Relaxed surfaces of LiIn3Se2As2 (P-4m2)

Miller indices refer to the conventional cell with roughly a = 4.2 Å, c = 12.0 Å. A slab's termination, or an adsorbate's site, needn't be the most stable one. Unless it was free, the lattice is the bulk crystal's, which may come from another functional.

A (001) slab (2 As, 3 In, 1 Li and 2 Se atoms), relaxed in r2SCAN+rVV10 with the first 4 atoms held:
8
Lattice="4.2466 0 0 0 4.2466 0 0 0 24.9186" pbc="T T F"
In 2.123 2.123 10.075
As 2.123 0 11.608
In 0 0 13.145
As 0 2.123 14.682
Li 0 0 7.414
Se 0 2.123 8.391
In 2.123 2.123 16.301
Se 2.123 0 17.743

A (114) slab (10 As, 15 In, 5 Li and 10 Se atoms), relaxed in r2SCAN+rVV10:
40
Lattice="6.0056 0 0 0 16.9432 0 0 0 22.9849" pbc="T T F"
As 1.337 4.273 6.899
As 1.429 8.522 6.971
Se 1.617 12.7 7.143
Se 1.426 16.905 7.159
Li 2.844 14.786 7.477
In 2.6 2.181 7.694
In 2.673 6.377 7.687
In 2.76 10.601 7.789
Li 0.221 12.71 9.22
As 4.592 2.07 9.35
In 0.092 4.241 9.254
In 0.17 8.511 9.298
Se 4.579 14.677 9.272
As 4.606 6.385 9.419
In 0.036 16.807 9.367
Se 4.706 10.663 9.484
Se 1.577 12.584 11.44
In 3.085 14.708 11.415
In 3.065 2.085 11.492
As 1.557 4.245 11.473
Se 1.577 8.53 11.545
Li 3.167 10.557 11.492
As 1.557 16.869 11.512
In 3.085 6.406 11.57
Se 4.706 10.451 13.501
As 4.592 2.101 13.635
In 0.036 4.307 13.618
As 4.606 14.729 13.566
Se 4.579 6.437 13.713
In 0.17 12.603 13.687
In 0.092 16.873 13.731
Li 0.221 8.404 13.765
In 2.76 10.513 15.196
In 2.6 1.99 15.291
In 2.673 14.737 15.297
Li 2.844 6.328 15.507
Se 1.426 4.209 15.826
Se 1.617 8.414 15.842
As 1.429 12.592 16.014
As 1.337 16.841 16.086
